Relaxed structures: Fm-3m GeTe(110) on P3221 SiO2(10-11)

4 cells of GeTe(110) on 3 of SiO2(10-11), with [1-1-2] along [2-1-1-3]; the film is strained by +0.4% and −0.4% in the plane and +0.1% along its normal. The learned potential PET-MAD placed the film on the substrate, for up to three pairs of terminations. DFT then relaxed up to 6 Å on each side of the interface, with the rest of the substrate held and the rest of the film rigid, and the same atoms of each slab alone.

The interface (44 Ge, 108 O, 54 Si and 44 Te atoms), relaxed in r2SCAN+rVV10:
250
Lattice="2.437 6.8404 0 -12.185 6.8404 0 0 0 57.6" pbc="T T F"
O -0.618 2.595 6.946
O -7.929 9.435 6.946
O -3.055 9.435 6.946
Si -1.241 3.105 8.239
Si -8.552 9.945 8.239
Si -3.678 9.945 8.239
O -6.097 4.836 8.438
O -1.223 4.836 8.438
O -8.534 11.677 8.438
O -2.802 2.795 8.627
O -10.113 9.635 8.627
O -5.239 9.635 8.627
Si -6.719 5.871 9.401
Si -1.845 5.871 9.401
Si -9.156 12.712 9.401
O -11.034 7.322 9.497
O -6.16 7.322 9.497
O -1.286 7.322 9.497
O -0.416 2.668 9.635
O -7.727 9.509 9.635
O -2.853 9.509 9.635
Si -3.779 2.146 9.688
Si -11.091 8.986 9.688
Si -6.216 8.986 9.688
O -8.015 5.514 10.244
O -3.141 5.514 10.244
O 1.733 5.514 10.244
O -3.243 2.411 11.196
O -10.554 9.251 11.196
O -5.68 9.251 11.196
Si -8.625 5.906 11.718
Si -3.751 5.906 11.718
Si 1.123 5.906 11.718
O -5.261 5.304 11.813
O -0.387 5.304 11.813
O -8.641 7.499 11.821
O -3.767 7.499 11.821
O 1.107 7.499 11.821
O -7.698 12.145 11.813
Si -2.279 1.862 12.347
Si -9.59 8.702 12.347
Si -4.716 8.702 12.347
O -7.673 5.252 12.833
O -2.799 5.252 12.833
O -10.11 12.092 12.833
O -1.33 3.045 12.892
O -8.641 9.886 12.892
O -3.767 9.886 12.892
Si -6.179 4.657 13.019
Si -1.305 4.657 13.019
Si -8.616 11.497 13.019
O -10.51 8.105 13.529
O -5.636 8.105 13.529
O -0.762 8.105 13.529
O -5.636 5.041 14.487
O -0.762 5.041 14.487
O -8.073 11.881 14.487
Si -11.053 8.488 14.997
Si -6.179 8.488 14.997
Si -1.305 8.488 14.997
O -3.767 3.26 15.124
O 1.107 3.26 15.124
O -6.204 10.1 15.124
O -0.345 1.033 15.192
O -7.656 7.874 15.192
O -2.782 7.874 15.192
Si -4.701 4.455 15.669
Si 0.173 4.455 15.669
Si -7.138 11.295 15.669
O -10.093 7.877 16.145
O -5.219 7.877 16.145
O -0.345 7.877 16.145
O -8.641 5.65 16.214
O -3.767 5.65 16.214
O 1.107 5.65 16.214
Si -8.616 7.262 16.34
Si -3.742 7.262 16.34
Si 1.132 7.262 16.34
O -5.636 3.869 16.85
O -0.762 3.869 16.85
O -8.073 10.709 16.85
O -0.762 0.805 17.809
O -8.073 7.645 17.809
O -3.199 7.645 17.809
Si -6.179 4.253 18.319
Si -1.305 4.253 18.319
Si -8.616 11.093 18.319
O -6.204 5.864 18.445
O -1.33 5.864 18.445
O -8.641 12.705 18.445
O -2.782 3.638 18.514
O -10.093 10.478 18.514
O -5.219 10.478 18.514
Si -12.012 7.059 18.99
Si -7.138 7.059 18.99
Si -2.264 7.059 18.99
O -5.219 3.641 19.467
O -0.345 3.641 19.467
O -11.078 8.255 19.535
O -6.204 8.255 19.535
O -1.33 8.255 19.535
O -7.656 10.481 19.467
Si -3.742 3.026 19.662
Si -11.053 9.866 19.662
Si -6.179 9.866 19.662
O -8.073 6.474 20.172
O -3.199 6.474 20.172
O 1.675 6.474 20.172
O -3.199 3.41 21.13
O -10.51 10.25 21.13
O -5.636 10.25 21.13
Si 1.061 6.828 21.61
Si -3.716 6.919 21.643
O -0.349 6.086 21.655
Si -8.589 6.868 21.657
O -8.59 8.484 21.718
O -3.672 8.53 21.677
O -1.428 1.561 21.874
O -10.129 6.363 21.936
O -5.197 6.378 21.93
Si -9.528 9.664 22.269
Si -4.61 9.71 22.265
Si -2.362 2.809 22.379
O -6.086 4.071 22.706
O -1.371 3.992 22.841
O -7.654 6.21 22.782
O -2.718 6.306 22.765
O -8.603 10.892 22.763
Si -1.3 5.591 22.888
Si -6.147 5.65 23.034
O 1.981 6.192 22.983
Si -8.518 12.452 23.096
O -10.536 9.125 23.395
O -5.474 9.128 23.472
O -3.295 2.277 23.571
O -0.454 6.041 24.198
O -5.705 5.884 24.547
O -10.563 5.94 24.6
Si 1.095 5.905 24.575
O -7.639 8.72 24.759
O 1.555 4.423 24.904
Si -6.181 9.448 24.894
Si -10.962 9.662 24.864
O -0.342 2.603 25.104
Si -3.687 2.758 25.099
O -3.586 4.367 25.08
O -6.266 11.068 25.071
O -2.752 9.211 25.473
O 1.537 6.975 25.629
Si -4.558 5.549 25.687
O -3.565 6.825 25.674
Si -9.547 5.402 25.864
O -10.092 8.851 25.907
O -2.648 2.063 26.123
Si -8.554 8.355 26.078
O -5.268 8.832 26.064
Si -1.083 1.662 26.223
O -8.651 6.729 26.209
Si -3.763 8.287 26.351
O -7.904 9.268 27.201
O -0.387 1.765 27.629
Te -5.469 5.139 27.927
O -3.485 8.214 27.92
Ge -7.718 10.962 27.956
Ge -3.284 6.721 29.004
Te -10.107 11.296 29.094
Ge -0.594 2.538 29.33
Ge -5.84 9.901 29.444
Te -0.469 7.869 29.558
Te -7.755 7.943 29.783
Ge -9.21 9.761 31.239
Ge -4.091 2.553 31.533
Ge 0.614 6.235 31.457
Te -4.073 7.892 31.529
Te -11.398 7.988 31.458
Te -1.697 4.588 31.564
Te -6.513 11.394 31.638
Ge -6.715 6.35 31.686
Ge -0.514 2.843 33.376
Ge -2.963 6.133 33.54
Te -0.393 7.967 33.591
Ge -5.387 9.679 33.574
Ge -10.374 6.249 33.7
Te -7.666 7.907 33.74
Te -5.237 4.493 33.809
Te -10.149 11.385 33.77
Ge -4.05 2.815 35.774
Te -1.613 4.525 35.774
Ge -6.487 6.235 35.774
Ge 0.824 6.235 35.774
Te -11.361 7.945 35.774
Te -4.05 7.945 35.774
Ge -8.924 9.655 35.774
Te -6.487 11.365 35.774
Ge -0.394 2.815 37.878
Te -5.268 4.525 37.878
Ge -10.142 6.235 37.878
Ge -2.831 6.235 37.878
Te -7.705 7.945 37.878
Te -0.394 7.945 37.878
Ge -5.268 9.655 37.878
Te -10.142 11.365 37.878
Ge -4.05 2.815 39.982
Te -1.613 4.525 39.982
Ge -6.487 6.235 39.982
Ge 0.824 6.235 39.982
Te -11.361 7.945 39.982
Te -4.05 7.945 39.982
Ge -8.924 9.655 39.982
Te -6.487 11.365 39.982
Ge -0.394 2.815 42.086
Te -5.268 4.525 42.086
Ge -10.142 6.235 42.086
Ge -2.831 6.235 42.086
Te -7.705 7.945 42.086
Te -0.394 7.945 42.086
Ge -5.268 9.655 42.086
Te -10.142 11.365 42.086
Ge -4.05 2.815 44.19
Te -1.613 4.525 44.19
Ge -6.487 6.235 44.19
Ge 0.824 6.235 44.19
Te -11.361 7.945 44.19
Te -4.05 7.945 44.19
Ge -8.924 9.655 44.19
Te -6.487 11.365 44.19
Ge -0.55 2.713 46.13
Ge -10.298 6.133 46.13
Ge -2.987 6.133 46.13
Ge -5.424 9.553 46.13
Te -5.234 4.549 46.218
Te -7.671 7.969 46.218
Te -0.36 7.969 46.218
Te -10.108 11.389 46.218
Te -1.655 4.49 48.448
Te -11.403 7.91 48.448
Te -4.092 7.91 48.448
Te -6.529 11.33 48.448
Ge -4.011 2.836 48.698
Ge -6.447 6.257 48.698
Ge 0.864 6.257 48.698
Ge -8.884 9.677 48.698
Ge -0.285 2.881 50.282
Ge -10.033 6.302 50.282
Ge -2.722 6.302 50.282
Ge -5.159 9.722 50.282
Te -5.358 4.457 50.58
Te -7.795 7.878 50.58
Te -0.484 7.878 50.58
Te -10.232 11.298 50.58

The slab of P3221 SiO2(10-11) alone (108 O and 54 Si atoms), relaxed in r2SCAN+rVV10:
162
Lattice="2.437 6.8404 0 -12.185 6.8404 0 0 0 34.56" pbc="T T F"
O -0.618 2.595 6.836
O -7.929 9.435 6.836
O -3.055 9.435 6.836
Si -1.241 3.105 8.129
Si -8.552 9.945 8.129
Si -3.678 9.945 8.129
O -6.097 4.836 8.328
O -1.223 4.836 8.328
O -8.534 11.677 8.328
O -2.802 2.795 8.516
O -10.113 9.635 8.516
O -5.239 9.635 8.516
Si -6.719 5.871 9.291
Si -1.845 5.871 9.291
Si -9.156 12.712 9.291
O -11.034 7.322 9.387
O -6.16 7.322 9.387
O -1.286 7.322 9.387
O -0.416 2.668 9.524
O -7.727 9.509 9.524
O -2.853 9.509 9.524
Si -3.779 2.146 9.578
Si -11.091 8.986 9.578
Si -6.216 8.986 9.578
O -8.015 5.514 10.133
O -3.141 5.514 10.133
O 1.733 5.514 10.133
O -3.243 2.411 11.085
O -10.554 9.251 11.085
O -5.68 9.251 11.085
Si -8.625 5.906 11.607
Si -3.751 5.906 11.607
Si 1.123 5.906 11.607
O -5.261 5.304 11.702
O -0.387 5.304 11.702
O -8.641 7.499 11.71
O -3.767 7.499 11.71
O 1.107 7.499 11.71
O -7.698 12.145 11.702
Si -2.279 1.862 12.236
Si -9.59 8.702 12.236
Si -4.716 8.702 12.236
O -7.673 5.252 12.723
O -2.799 5.252 12.723
O -10.11 12.092 12.723
O -1.33 3.045 12.782
O -8.641 9.886 12.782
O -3.767 9.886 12.782
Si -6.179 4.657 12.908
Si -1.305 4.657 12.908
Si -8.616 11.497 12.908
O -10.51 8.105 13.418
O -5.636 8.105 13.418
O -0.762 8.105 13.418
O -5.636 5.041 14.377
O -0.762 5.041 14.377
O -8.073 11.881 14.377
Si -11.053 8.488 14.887
Si -6.179 8.488 14.887
Si -1.305 8.488 14.887
O -3.767 3.26 15.013
O 1.107 3.26 15.013
O -6.204 10.1 15.013
O -0.345 1.033 15.082
O -7.656 7.874 15.082
O -2.782 7.874 15.082
Si -4.701 4.455 15.558
Si 0.173 4.455 15.558
Si -7.138 11.295 15.558
O -10.093 7.877 16.035
O -5.219 7.877 16.035
O -0.345 7.877 16.035
O -8.641 5.65 16.103
O -3.767 5.65 16.103
O 1.107 5.65 16.103
Si -8.616 7.262 16.23
Si -3.742 7.262 16.23
Si 1.132 7.262 16.23
O -5.636 3.869 16.74
O -0.762 3.869 16.74
O -8.073 10.709 16.74
O -0.762 0.805 17.698
O -8.073 7.645 17.698
O -3.199 7.645 17.698
Si -6.179 4.253 18.208
Si -1.305 4.253 18.208
Si -8.616 11.093 18.208
O -6.204 5.864 18.335
O -1.33 5.864 18.335
O -8.641 12.705 18.335
O -2.782 3.638 18.403
O -10.093 10.478 18.403
O -5.219 10.478 18.403
Si -12.012 7.059 18.88
Si -7.138 7.059 18.88
Si -2.264 7.059 18.88
O -5.219 3.641 19.357
O -0.345 3.641 19.357
O -11.078 8.255 19.425
O -6.204 8.255 19.425
O -1.33 8.255 19.425
O -7.656 10.481 19.357
Si -3.742 3.026 19.551
Si -11.053 9.866 19.551
Si -6.179 9.866 19.551
O -8.073 6.474 20.061
O -3.199 6.474 20.061
O 1.675 6.474 20.061
O -3.199 3.41 21.02
O -10.51 10.25 21.02
O -5.636 10.25 21.02
O -0.458 6.334 21.528
Si -8.653 6.868 21.505
Si -3.792 6.882 21.51
Si 1.025 6.929 21.453
O -8.638 8.47 21.588
O -3.834 8.473 21.647
O -1.321 1.657 21.668
O -10.198 6.343 21.664
O -5.299 6.31 21.679
Si -9.57 9.639 22.184
Si -2.28 2.866 22.253
Si -4.741 9.675 22.261
O -1.248 4.075 22.573
O -8.646 10.893 22.647
O -6.165 4.04 22.667
Si -1.329 5.657 22.725
O -7.763 6.166 22.694
O -2.871 6.164 22.673
Si -6.22 5.622 22.803
O 1.918 6.205 22.777
Si -8.655 12.473 22.789
O -10.538 9.076 23.329
O -3.124 2.373 23.468
O -5.682 9.291 23.465
O -0.532 6.086 24.073
O -10.487 6.055 24.242
O -5.605 6.013 24.282
O -2.804 8.462 24.306
O -7.81 8.605 24.343
Si 1.007 5.921 24.487
O 1.492 4.427 24.69
Si -11.043 9.668 24.775
Si -3.902 2.417 25.023
O -0.4 2.574 24.969
O -3.811 4.137 25.044
Si -6.417 9.35 25.013
Si -4.317 5.582 25.118
O -6.286 11.071 25.124
Si -9.258 5.671 25.165
O 1.661 6.933 25.451
Si -3.604 8.335 25.731
O -2.697 1.737 25.84
Si -8.556 8.474 25.803
O -5.154 8.681 25.797
O -10.061 9.008 25.87
O -3.633 6.661 26.012
O -8.664 6.804 26.059
Si -1.114 1.619 26.182
O -7.4 9.287 26.533
O -2.557 9.266 26.483
O -0.508 1.787 27.564

The strained slab of Fm-3m GeTe(110) alone (44 Ge and 44 Te atoms), relaxed in r2SCAN+rVV10:
88
Lattice="2.437 6.8404 0 -12.185 6.8404 0 0 0 34.56" pbc="T T F"
Te -7.929 4.629 6.737
Te -0.617 4.63 6.734
Te -10.366 8.05 6.734
Te -3.054 8.049 6.735
Ge -2.837 3.068 6.992
Ge -5.274 6.489 6.993
Ge 2.036 6.489 6.991
Ge -7.712 9.908 6.991
Ge 0.706 2.985 8.599
Ge -9.044 6.406 8.601
Ge -1.731 6.405 8.601
Ge -4.168 9.824 8.602
Te -1.82 1.218 8.823
Te -4.257 4.638 8.823
Te -6.696 8.058 8.823
Te -9.132 11.479 8.822
Te -7.906 4.652 11.014
Te -0.594 4.652 11.014
Te -10.342 8.071 11.014
Te -3.031 8.071 11.014
Ge -2.823 3.075 11.114
Ge -5.26 6.495 11.114
Ge 2.051 6.495 11.114
Ge -7.698 9.915 11.114
Te -1.789 1.24 13.057
Ge 0.648 2.95 13.057
Te -4.226 4.66 13.057
Ge -9.1 6.37 13.057
Ge -1.789 6.37 13.057
Te -6.663 8.08 13.057
Ge -4.226 9.79 13.057
Te -9.1 11.501 13.057
Ge -3.007 2.95 15.161
Te -7.881 4.66 15.161
Te -0.57 4.66 15.161
Ge -5.444 6.37 15.161
Ge 1.867 6.37 15.161
Te -10.318 8.08 15.161
Te -3.007 8.08 15.161
Ge -7.881 9.79 15.161
Te -1.789 1.24 17.265
Ge 0.648 2.95 17.265
Te -4.226 4.66 17.265
Ge -9.1 6.37 17.265
Ge -1.789 6.37 17.265
Te -6.663 8.08 17.265
Ge -4.226 9.79 17.265
Te -9.1 11.501 17.265
Ge -3.007 2.95 19.369
Te -7.881 4.66 19.369
Te -0.57 4.66 19.369
Ge -5.444 6.37 19.369
Ge 1.867 6.37 19.369
Te -10.318 8.08 19.369
Te -3.007 8.08 19.369
Ge -7.881 9.79 19.369
Te -1.789 1.24 21.473
Ge 0.648 2.95 21.473
Te -4.226 4.66 21.473
Ge -9.1 6.37 21.473
Ge -1.789 6.37 21.473
Te -6.663 8.08 21.473
Ge -4.226 9.79 21.473
Te -9.1 11.501 21.473
Ge -3.163 2.848 23.413
Ge -5.6 6.268 23.413
Ge 1.711 6.269 23.413
Ge -8.037 9.689 23.413
Te -7.847 4.684 23.502
Te -0.536 4.684 23.502
Te -10.284 8.104 23.502
Te -2.973 8.104 23.502
Te -1.831 1.204 25.731
Te -4.268 4.625 25.731
Te -6.705 8.045 25.731
Te -9.142 11.465 25.731
Ge 0.687 2.972 25.981
Ge -9.061 6.392 25.981
Ge -1.75 6.392 25.981
Ge -4.187 9.812 25.981
Ge -2.898 3.017 27.565
Ge -5.335 6.437 27.565
Ge 1.976 6.437 27.565
Ge -7.772 9.857 27.565
Te -7.971 4.592 27.863
Te -0.66 4.592 27.863
Te -10.408 8.013 27.863
Te -3.097 8.013 27.863

The interface (44 Ge, 108 O, 54 Si and 44 Te atoms), relaxed in r2SCAN+rVV10:
250
Lattice="2.437 6.8404 0 -12.185 6.8404 0 0 0 56" pbc="T T F"
O -8.968 6.982 7.103
O -4.094 6.982 7.103
O 0.78 6.982 7.103
O -6.568 5.485 7.25
O -1.694 5.485 7.25
O -9.005 12.325 7.25
Si -7.606 6.693 7.713
Si -2.732 6.693 7.713
Si 2.142 6.693 7.713
O -3.172 3.316 7.835
O -10.483 10.157 7.835
O -5.609 10.157 7.835
Si -6.869 4.304 8.293
Si -1.995 4.304 8.293
Si -9.306 11.144 8.293
O -11.675 7.887 8.447
O -6.801 7.887 8.447
O -1.927 7.887 8.447
Si -4.204 2.579 8.841
Si 0.67 2.579 8.841
Si -6.641 9.419 8.841
O -5.615 3.442 8.857
O -0.741 3.442 8.857
O -8.052 10.282 8.857
O -7.765 5.482 9.292
O -2.891 5.482 9.292
O -10.202 12.323 9.292
O -3.419 2.608 10.29
O -10.73 9.449 10.29
O -5.856 9.449 10.29
Si -8.576 5.924 10.682
Si -3.702 5.924 10.682
Si 1.172 5.924 10.682
O -8.772 7.538 10.661
O -3.898 7.538 10.661
O 0.976 7.538 10.661
O -5.158 5.261 10.883
O -0.284 5.261 10.883
O -7.595 12.101 10.883
Si -2.355 1.904 11.3
Si -9.666 8.745 11.3
Si -4.792 8.745 11.3
O -1.33 3.045 11.879
O -7.618 5.372 11.858
O -2.744 5.372 11.858
O -8.641 9.886 11.879
O -3.767 9.886 11.879
O -10.055 12.213 11.858
Si -6.179 4.657 12.006
Si -1.305 4.657 12.006
Si -8.616 11.497 12.006
O -10.51 8.105 12.516
O -5.636 8.105 12.516
O -0.762 8.105 12.516
O -5.636 5.041 13.474
O -0.762 5.041 13.474
O -8.073 11.881 13.474
Si -11.053 8.488 13.984
Si -6.179 8.488 13.984
Si -1.305 8.488 13.984
O -3.767 3.26 14.111
O 1.107 3.26 14.111
O -6.204 10.1 14.111
O -0.345 1.033 14.179
O -7.656 7.874 14.179
O -2.782 7.874 14.179
Si -4.701 4.455 14.655
Si 0.173 4.455 14.655
Si -7.138 11.295 14.655
O -10.093 7.877 15.132
O -5.219 7.877 15.132
O -0.345 7.877 15.132
O -8.641 5.65 15.2
O -3.767 5.65 15.2
O 1.107 5.65 15.2
Si -8.616 7.262 15.327
Si -3.742 7.262 15.327
Si 1.132 7.262 15.327
O -5.636 3.869 15.837
O -0.762 3.869 15.837
O -8.073 10.709 15.837
O -0.762 0.805 16.795
O -8.073 7.645 16.795
O -3.199 7.645 16.795
Si -6.179 4.253 17.305
Si -1.305 4.253 17.305
Si -8.616 11.093 17.305
O -6.204 5.864 17.432
O -1.33 5.864 17.432
O -8.641 12.705 17.432
O -2.782 3.638 17.5
O -10.093 10.478 17.5
O -5.219 10.478 17.5
Si -12.012 7.059 17.977
Si -7.138 7.059 17.977
Si -2.264 7.059 17.977
O -5.219 3.641 18.454
O -0.345 3.641 18.454
O -11.078 8.255 18.522
O -6.204 8.255 18.522
O -1.33 8.255 18.522
O -7.656 10.481 18.454
Si -3.742 3.026 18.649
Si -11.053 9.866 18.649
Si -6.179 9.866 18.649
O -8.073 6.474 19.159
O -3.199 6.474 19.159
O 1.675 6.474 19.159
O -3.199 3.41 20.117
O -10.51 10.25 20.117
O -5.636 10.25 20.117
Si -8.645 6.779 20.639
Si 1.152 6.83 20.642
Si -3.703 6.864 20.639
O -10.068 6.024 20.749
O -3.716 8.48 20.711
O -1.332 1.603 20.765
O -0.3 6.175 20.881
O -5.184 6.283 20.89
O -8.836 8.365 20.893
Si -2.276 2.801 21.284
Si -4.656 9.663 21.267
Si -9.714 9.627 21.378
O -6.151 4.018 21.78
O -7.638 6.219 21.775
O 2.145 6.238 21.77
O -2.733 6.26 21.781
O -1.357 3.977 21.897
Si -6.158 5.618 21.996
Si -1.285 5.593 22.026
O -8.727 10.773 21.951
Si -8.598 12.386 21.952
O -3.297 2.194 22.381
O -5.532 9.046 22.483
O -10.778 9.202 22.53
O -10.405 6.02 23.357
O -5.671 5.902 23.508
O -0.751 5.962 23.504
Si -3.775 2.676 23.834
O -3.605 4.275 23.948
Si -6.108 9.432 23.935
O -7.565 8.775 24.1
O -2.879 9.158 24.145
Si -11.114 9.482 24.087
O -6.151 11.038 24.052
O 1.046 4.234 24.386
O -0.342 2.002 24.528
Si -9.539 5.401 24.575
Si -4.525 5.454 24.57
Si 0.041 5.444 24.816
O -3.555 6.731 24.78
O -2.916 1.877 24.922
O -9.969 8.82 25.005
O -8.559 6.563 25.131
O -5.214 8.803 25.147
Si -3.688 8.268 25.222
Si -8.504 8.17 25.27
O 1.003 6.625 25.401
Si -1.484 1.408 25.523
O -8.089 11.704 25.712
O -5.157 4.985 25.977
O -1.015 4.978 25.96
Ge -9.284 11.391 27.022
Ge -5.525 5.917 27.509
Ge -8.321 9.036 27.514
Ge -2.219 2.513 27.621
Te -2.838 8.247 27.597
Te -7.953 4.565 27.797
Te -0.365 4.492 27.861
Te -10.563 7.7 28.001
Ge -4.361 9.684 29.508
Te -6.81 8.128 29.621
Te -4.236 4.581 29.777
Ge -9.125 6.078 29.77
Ge -1.876 6.113 29.785
Te -1.763 1.134 29.877
Ge 0.632 2.536 29.888
Te -9.081 11.457 29.992
Ge -5.413 6.12 31.834
Ge -7.868 9.656 31.757
Ge -3.073 2.745 31.865
Te -7.852 4.635 32.034
Te -0.619 4.721 31.986
Ge 1.887 6.171 31.974
Te -2.989 8.044 32.015
Te -10.334 8.108 32.034
Te -1.803 1.234 34.041
Ge 0.634 2.944 34.041
Te -4.24 4.654 34.041
Ge -9.114 6.364 34.041
Ge -1.803 6.364 34.041
Te -6.677 8.074 34.041
Ge -4.24 9.784 34.041
Te -9.114 11.494 34.041
Ge -3.022 2.944 36.145
Te -7.896 4.654 36.145
Te -0.585 4.654 36.145
Ge -5.459 6.364 36.145
Ge 1.852 6.364 36.145
Te -10.333 8.074 36.145
Te -3.022 8.074 36.145
Ge -7.896 9.784 36.145
Te -1.803 1.234 38.249
Ge 0.634 2.944 38.249
Te -4.24 4.654 38.249
Ge -9.114 6.364 38.249
Ge -1.803 6.364 38.249
Te -6.677 8.074 38.249
Ge -4.24 9.784 38.249
Te -9.114 11.494 38.249
Ge -3.022 2.944 40.353
Te -7.896 4.654 40.353
Te -0.585 4.654 40.353
Ge -5.459 6.364 40.353
Ge 1.852 6.364 40.353
Te -10.333 8.074 40.353
Te -3.022 8.074 40.353
Ge -7.896 9.784 40.353
Te -1.803 1.234 42.457
Ge 0.634 2.944 42.457
Te -4.24 4.654 42.457
Ge -9.114 6.364 42.457
Ge -1.803 6.364 42.457
Te -6.677 8.074 42.457
Ge -4.24 9.784 42.457
Te -9.114 11.494 42.457
Ge -3.178 2.842 44.397
Ge -5.615 6.262 44.397
Ge 1.696 6.262 44.397
Ge -8.052 9.682 44.397
Te -7.862 4.678 44.486
Te -0.551 4.678 44.486
Te -10.299 8.098 44.486
Te -2.988 8.098 44.486
Te -1.846 1.198 46.715
Te -4.283 4.618 46.715
Te -6.72 8.039 46.715
Te -9.157 11.459 46.715
Ge 0.673 2.965 46.965
Ge -9.075 6.386 46.965
Ge -1.764 6.385 46.965
Ge -4.201 9.806 46.965
Ge -2.913 3.01 48.549
Ge -5.35 6.43 48.549
Ge 1.961 6.43 48.549
Ge -7.787 9.851 48.549
Te -7.986 4.586 48.847
Te -0.675 4.586 48.847
Te -10.423 8.006 48.847
Te -3.112 8.006 48.847
